Relaxed structures: amorphous Hf74Si26 oxynitride with 11% N

A learned potential made each cell by melting and quenching, and DFT then relaxed it at 0 K.

A cell of the glass, with its volume free (Hf26N8O58Si9), relaxed in r2SCAN+rVV10:
101
Lattice="11.1404 0 0 0 11.1404 0 0 0 11.1404" pbc="T T T"
N 5.271 5.378 0.036
O 1.733 11.063 0.081
O 4.415 1.537 0.464
Si 5.69 0.487 0.589
Hf 2.392 1.726 0.672
O 9.324 3.453 0.719
O 3.297 3.776 0.712
O 3.398 6.869 0.713
Si 5.101 6.92 0.718
Si 8.47 7.149 0.698
Hf 5.401 3.502 0.752
O 10.006 6.78 1.028
O 8.195 8.738 0.984
O 10.273 10.541 1.175
O 0.626 2.944 1.349
O 6.876 1.226 1.444
O 7.548 6.121 1.455
O 5.082 10.508 1.543
Hf 1.322 9.775 1.748
Hf 10.268 1.45 1.757
O 1.186 6.434 1.905
Hf 1.93 4.45 2.1
Hf 8.333 4.353 2.186
O 6.513 3.691 2.361
O 5.16 7.428 2.37
O 1.097 0.627 2.455
N 3.011 9.238 2.645
Hf 2.987 7.229 2.693
Hf 9.143 9.496 2.677
O 2.66 2.529 2.76
O 11.126 8.796 2.907
Hf 5.184 9.376 3.079
N 9.09 2.617 3.219
O 9.4 0.215 3.304
Hf 7.526 1.116 3.347
O 7.169 10.152 3.274
O 3.228 5.278 3.41
Hf 10.989 6.804 3.563
Si 1.828 1.494 3.708
O 9.447 5.246 3.662
O 0.771 4.689 3.866
O 9.118 7.82 3.88
O 1.721 7.196 4.316
O 2.848 0.619 4.529
O 0.583 2.125 4.499
Hf 10.32 3.547 4.544
O 6.491 1.808 4.829
O 4.803 9.806 4.993
Hf 2.206 5.426 5.337
O 6.917 7.923 5.653
N 10.851 6.509 5.848
Hf 8.765 7.325 5.801
O 3.769 4.364 5.96
Hf 3.287 10.842 6.195
O 1.83 9.58 6.315
O 9.601 3.591 6.433
O 9.745 8.897 6.491
O 7.622 10.926 6.464
Hf 6.091 9.428 6.625
Hf 6.482 1.537 6.743
O 1.167 4.248 6.741
O 2.504 6.917 6.771
Hf 0.601 8.293 7.018
O 5.108 0.165 7.115
O 10.098 0.924 7.18
O 2.544 1.204 7.296
Si 4.536 4.431 7.398
O 4.42 8.667 7.507
Si 9.569 2.38 7.606
N 5.829 3.361 7.564
Hf 10.775 5.323 7.562
O 4.925 6.042 7.581
O 8.798 6.271 7.643
Hf 9.138 10.372 7.744
Si 3.778 7.204 7.79
Hf 1.92 2.805 8.097
N 8.04 2.203 8.24
O 7.346 9.103 8.247
O 11.135 9.761 8.445
O 10.825 3.073 8.501
O 0.448 6.975 8.591
N 3.41 4.062 8.653
Si 6.9 3.314 8.895
Si 8.574 5.868 9.224
O 7.405 4.815 9.267
O 3.171 7.028 9.283
N 10.079 5.289 9.732
O 9.013 10.272 9.805
O 1.642 2.445 10.083
O 8.266 7.197 10.173
Hf 7.194 9.285 10.206
O 6.329 2.796 10.315
Hf 3.359 5.297 10.274
Hf 10.996 10.529 10.332
O 6.214 10.968 10.367
Hf 10.88 3.447 10.577
Hf 0.309 6.76 10.692
O 10.464 1.385 10.811
O 1.309 5.026 10.909
O 5.787 8.093 10.997
O 0.624 8.725 11.125

A cell of the glass, with its volume free (Hf25N6O59Si9), relaxed in r2SCAN+rVV10:
99
Lattice="10.8262 0 0 0 10.8262 0 0 0 10.8262" pbc="T T T"
Hf 1.333 1.033 0.007
Hf 7.076 7.84 0.114
Si 5.069 5.009 0.218
O 0.209 9.923 0.208
O 6.241 3.861 0.329
O 9.552 4.271 0.42
O 5.22 0.108 0.548
Si 6.941 0.201 0.452
O 10.32 1.631 0.611
O 3.676 4.709 0.933
O 5.783 6.253 0.977
N 8.503 6.642 1.048
Si 9.853 2.95 1.323
Hf 2.088 3.804 1.628
Hf 7.66 4.827 1.652
Si 0.039 9.441 1.74
O 2.639 1.962 1.813
O 6.145 8.571 1.768
O 1.048 8.185 2.007
O 7.142 0.236 2.068
O 9.393 9.043 2.191
O 8.476 2.856 2.282
O 0.183 3.427 2.427
O 3.711 8.013 2.541
Hf 5.084 10.046 2.658
O 0.611 10.686 2.659
O 3.209 10.708 2.998
Si 2.196 7.836 3.127
N 6.501 5.08 3.241
Hf 5.504 7.014 3.156
Hf 9.035 7.343 3.2
O 9.245 5.311 3.258
O 2.853 3.837 3.485
O 1.809 6.306 3.511
O 5.341 1.124 3.606
Hf 7.492 1.447 3.677
Hf 3.437 1.915 3.763
Si 1.78 10.49 3.784
O 7.344 7.573 4.182
Hf 10.02 3.788 4.281
O 5.434 9.059 4.296
N 1.912 8.947 4.446
O 1.841 1.019 4.718
O 9.27 1.976 4.67
N 4.43 6.095 4.662
O 10.057 7.822 4.794
O 7.896 10.709 4.904
Hf 5.706 4.514 4.965
Hf 2.624 5.268 5.006
O 6.737 2.646 5.137
O 0.9 3.953 5.294
O 4.256 3.03 5.359
Hf 6.96 9 5.696
Hf 0.631 8.398 6.008
O 9.334 4.486 6.093
O 10.723 10.542 6.146
O 5.791 10.566 6.408
Hf 9.053 0.836 6.459
Hf 5.44 1.7 6.53
N 1.338 6.452 6.476
O 3.549 0.717 6.739
O 6.399 5.317 6.699
O 5.429 8.085 6.785
O 8.229 7.545 6.901
Hf 1.425 0.821 7.08
O 3.531 5.173 7.121
O 10.427 2.167 7.187
Hf 4.116 9.616 7.172
Hf 0.359 4.067 7.274
O 2.067 9.478 7.346
Hf 8.315 5.549 7.37
O 7.411 1.815 7.54
O 8.292 9.917 7.474
O 2.017 2.802 7.565
Si 2.338 6.169 7.784
Hf 5.109 6.43 7.908
Si 8.93 8.537 8.036
O 10.551 8.581 7.956
O 5.027 2.697 8.264
O 10.038 5.352 8.446
O 3.236 7.394 8.412
O 1.717 5.04 8.794
N 1.002 0.382 8.986
O 7.665 4.572 8.955
O 4.671 10.108 8.963
Hf 3.12 3.425 9.071
Hf 6.823 2.846 9.191
O 6.166 7.162 9.317
O 8.711 7.667 9.412
Hf 1.246 9.141 9.393
O 4.609 4.988 9.471
O 3.452 1.537 9.988
Si 4.042 0.043 10.223
O 0.631 7.337 10.228
Hf 9.913 6.205 10.307
O 7.38 1.538 10.537
O 1.624 3.148 10.54
O 7.482 9.75 10.518
O 2.742 10.039 10.741

A cell of the glass, with its volume free (Hf26N8O58Si9), relaxed in r2SCAN+rVV10:
101
Lattice="10.7494 0 0 0 10.7494 0 0 0 10.7494" pbc="T T T"
Hf 0.608 6.767 0.034
N 2.277 1.936 0.169
Hf 5.901 7.055 0.411
Si 4.738 4.333 0.744
N 3.885 5.837 0.675
O 6.859 8.722 0.985
O 6.263 5.027 1.25
Hf 3.745 1.275 1.407
O 10.415 5.809 1.439
O 0.131 10.069 1.386
O 0.182 3.321 1.605
O 5.583 0.201 1.782
O 4.723 3.055 1.751
O 1.667 7.896 1.838
Hf 8.437 9.596 1.848
Hf 10.51 1.323 2.193
O 2.745 10.309 2.165
Si 1.362 9.439 2.29
Si 0.341 4.746 2.448
O 5.119 7.498 2.361
N 8.679 0.753 2.56
Hf 3.285 6.579 2.582
O 1.865 5.157 2.733
Si 6.236 5.184 2.899
O 9.402 8.259 2.968
O 3.312 1.801 3.343
O 4.655 5.059 3.313
Si 5.907 10.698 3.362
O 7.036 9.502 3.452
O 6.787 3.875 3.682
O 7.002 6.318 3.743
O 10.266 4.637 3.816
O 0.985 10.035 3.799
O 6.374 1.385 3.998
O 10.429 1.896 4.068
Hf 4.886 3.014 4.175
Hf 2.933 0.1 4.427
N 4.758 9.979 4.392
O 3.557 7.293 4.487
Hf 5.773 8.047 4.526
Si 9.216 8.478 4.541
Hf 8.547 1.319 4.571
O 3.306 4.121 5.159
N 9.167 10.095 5.188
Si 10.082 4.164 5.341
O 10.569 7.969 5.296
O 7.929 7.861 5.36
O 8.653 3.3 5.501
O 4.176 1.53 5.566
Hf 7.267 5.015 5.572
O 1.735 1.093 5.868
O 5.518 6.395 5.897
O 9.359 5.538 6.006
Hf 3.393 6.026 6.034
O 2.271 9.402 5.989
Hf 0.369 10.247 5.951
O 5.816 3.616 6.065
N 0.64 3.731 6.308
O 7.353 0.915 6.393
Hf 2.761 2.79 6.523
N 5.977 9 6.557
O 10.077 1.323 6.75
Hf 5.26 0.199 6.805
O 1.625 6.628 6.922
Hf 7.935 9.497 6.903
Hf 10.44 6.944 7.038
Si 0.091 2.606 7.408
O 7.027 5.315 7.541
O 0.262 8.892 7.615
O 3.5 4.585 7.662
O 3.88 7.247 7.718
Hf 6.077 7.208 7.83
O 4.229 2.065 7.925
Hf 2.372 8.722 7.906
O 3.783 10.201 7.973
Hf 8.214 1.572 8.121
N 8.214 7.845 8.088
Hf 5.581 3.912 8.213
O 1.495 2.322 8.307
O 9.156 10.532 8.356
O 6.616 0.065 8.494
O 9.835 2.962 8.647
O 6.945 2.768 8.96
O 10.142 6.345 9.097
Hf 2.992 0.982 9.189
O 5.372 5.877 9.265
O 1.524 10.281 9.276
Hf 3.273 5.782 9.37
Si 8.809 7.262 9.537
O 5.573 8.406 9.621
O 2.154 7.498 9.671
Hf 10.289 10.275 9.936
O 4.46 3.745 10.013
O 1.453 4.961 10.106
Hf 0.71 3.02 10.329
O 4.491 0.482 10.382
Hf 6.241 10.174 10.412
O 7.748 6.557 10.475
O 9.817 8.276 10.509
O 10.323 1.377 10.72
O 8.255 10.507 10.722

A cell of the glass, with its volume free (Hf26N8O58Si9), relaxed in r2SCAN+rVV10:
101
Lattice="10.757 0 0 0 10.757 0 0 0 10.757" pbc="T T T"
O 0.027 2.906 0.021
O 5.657 4.733 0.169
O 1.958 0.38 0.272
N 8.448 0.655 0.401
N 10.751 9.592 0.361
N 3.279 2.891 0.571
Hf 6.586 10.111 0.641
O 2.223 4.985 1.412
Si 1.2 10.29 1.438
Hf 9.51 8.072 1.489
N 9.144 4.258 1.551
Hf 7.934 2.158 1.703
O 0.309 6.798 1.729
Hf 3.897 7.765 1.693
Hf 6.93 5.256 1.761
O 5.637 6.849 1.807
O 2.096 8.974 1.896
O 6.303 0.979 2.019
Si 2.939 3.595 2.068
Hf 0.293 4.84 2.2
O 8.162 6.821 2.154
N 5.202 9.32 2.225
O 8.119 9.363 2.296
O 6.716 3.492 2.643
O 0.696 0.427 2.679
O 1.54 3.149 2.878
O 4.122 3.906 3.099
O 3.146 6.803 3.317
Hf 6.718 7.954 3.284
O 10.352 8.811 3.289
Hf 5.165 0.182 3.497
O 8.78 1.551 3.457
O 3.333 1.065 3.628
Hf 1.29 7.731 3.55
O 6.45 5.777 3.793
O 0.335 5.802 3.97
Hf 9.107 10.318 3.956
Hf 1.525 1.585 4.209
O 7.004 10.039 4.219
Hf 5.646 3.877 4.414
O 3.054 8.982 4.432
O 10.563 3.489 4.813
O 6.597 2.039 5.019
O 7.973 7.659 4.977
O 10.627 0.684 5.1
O 5.538 7.814 5.163
Hf 8.683 2.663 5.294
Si 0.637 4.842 5.303
O 2.29 4.891 5.341
O 7.66 4.341 5.375
Hf 3.596 6.903 5.433
O 1.462 7.473 5.518
N 4.957 10.549 5.664
O 4.424 3.038 5.829
Si 3.497 9.751 5.778
O 4.997 5.416 5.901
Hf 6.985 6.226 5.895
O 8.84 9.927 5.932
O 2.303 0.082 6.111
Hf 6.814 9.421 6.165
O 1.864 2.524 6.258
Hf 5.46 1.541 6.748
O 0.086 5.388 6.704
O 3.637 8.521 6.877
Hf 10.236 0.165 7.035
O 9.053 1.888 7.079
Hf 3.195 4.112 7.076
Si 2.285 1.287 7.243
O 2.894 6.219 7.444
Hf 0.829 7.185 7.417
O 6.875 0.196 7.45
O 0.559 9.251 7.52
O 7.113 7.998 7.629
O 7.913 5.334 7.706
O 3.721 1.64 7.875
O 6.576 2.743 7.971
O 9.763 7.286 8.27
N 1.151 0.935 8.422
O 4.572 4.176 8.608
O 5.482 6.471 8.648
Si 8.951 6.043 8.769
Hf 3.739 7.714 8.882
O 9.292 10.643 8.872
O 2.182 3.872 8.973
Hf 7.683 1.361 9.058
Hf 6.494 4.44 9.061
Si 6.631 7.545 9.13
O 1.686 7.678 9.182
O 3.363 9.592 9.345
Hf 1.44 9.73 9.36
O 9.876 5.052 9.65
O 7.715 6.475 9.858
O 6.12 0.587 9.961
O 5.784 8.558 10.047
Hf 1.733 2.227 10.09
N 7.925 3.194 10.195
Hf 3.626 4.67 10.356
Si 9.304 10.189 10.439
O 8.33 8.863 10.596
Si 9.417 3.836 10.658
O 3.597 6.755 10.7

A cell of the glass, with its volume free (Hf27N8O60Si9), relaxed in r2SCAN+rVV10:
104
Lattice="11.0113 0 0 0 11.0113 0 0 0 11.0113" pbc="T T T"
Si 3.347 9.199 0.098
O 4.949 9.563 0.139
O 3.099 3.145 0.215
Si 0.096 5.091 0.517
O 10.321 6.505 0.735
Hf 6.718 8.611 0.675
O 3.729 0.932 0.913
Hf 10.302 1.85 0.889
O 1.674 5.389 1.009
O 0.964 0.512 1.133
Si 6.999 2.997 1.236
O 5.951 6.873 1.212
O 8.63 8.197 1.17
O 7.173 10.664 1.184
O 4.691 4.58 1.473
N 10.582 3.931 1.664
N 2.924 9.536 1.733
N 8.452 2.267 1.843
O 0.462 8.885 1.757
Hf 2.124 7.47 1.912
Hf 5.063 10.839 1.905
N 5.969 1.846 2.01
Hf 4.02 2.674 2.015
N 7.167 4.535 1.983
Si 1.378 10.224 2.099
Si 7.992 0.646 2.192
Si 5.862 5.584 2.168
O 9.569 0.183 2.534
Hf 9.987 7.63 2.519
O 3.51 6.364 2.693
O 5.908 9.146 2.835
Hf 8.863 4.222 3.037
O 0.621 6.516 2.98
O 2.436 3.157 3.252
Hf 1.01 4.572 3.293
O 8.987 6.195 3.533
O 4.335 0.741 3.572
O 1.161 10.552 3.65
O 7.422 0.343 3.738
O 4.924 3.337 3.833
O 5.721 6.003 3.772
O 2.404 8.121 4.151
O 10.223 8.735 4.278
Hf 5.909 1.623 4.4
O 10.523 3.833 4.412
Hf 3.794 6.735 4.613
Hf 9.394 0.002 4.707
Hf 6.454 9.153 4.726
O 7.755 3.719 4.796
N 2.143 5.234 5.009
Hf 3.403 3.504 5.11
Hf 1.118 9.184 5.191
O 7.241 7.358 5.359
Hf 6.797 5.408 5.539
O 8.314 9.573 5.536
O 4.775 8.341 5.572
O 5.783 10.804 5.661
Hf 9.229 7.519 5.792
O 11 10.889 5.845
O 8.957 1.595 5.851
O 4.588 5.108 5.868
O 0.316 7.128 5.879
O 2.077 2.381 6.026
O 5.051 2.326 6.117
O 2.577 10.469 6.114
O 8.827 5.557 6.215
Hf 9.562 3.619 6.25
Si 1.322 5.912 6.378
Hf 4.32 10.034 6.881
Hf 1.32 0.905 6.956
O 0.382 4.711 7.067
N 2.539 6.57 7.399
O 6.368 5.557 7.507
O 0.931 9.188 7.499
O 10.714 2.277 7.606
Si 5.392 1.892 7.701
O 9.404 8.1 7.709
Hf 4.301 5.319 7.937
O 4.398 0.658 8.034
O 6.881 1.323 8.01
O 8.431 3.465 8.006
O 3.924 8.751 8.308
Si 10.485 9.185 8.279
Hf 8.84 1.396 8.361
O 5.15 3.364 8.362
O 9.905 10.666 8.356
O 2.035 1.7 8.66
Hf 0.943 3.563 8.779
Hf 2.191 8.073 8.818
O 2.728 4.522 9.062
Hf 7.041 4.466 9.161
O 10.958 8.397 9.646
O 5.076 5.587 9.76
O 0.047 4.909 9.929
O 8.319 5.713 9.886
O 7.506 8.435 9.914
O 2.476 10.168 10.088
Hf 9.152 7.418 10.217
O 9.234 1.523 10.284
O 0.655 2.484 10.543
Hf 2.274 1.229 10.6
O 6.803 3.171 10.659
N 2.851 7.537 10.816
Hf 3.476 5.139 10.922
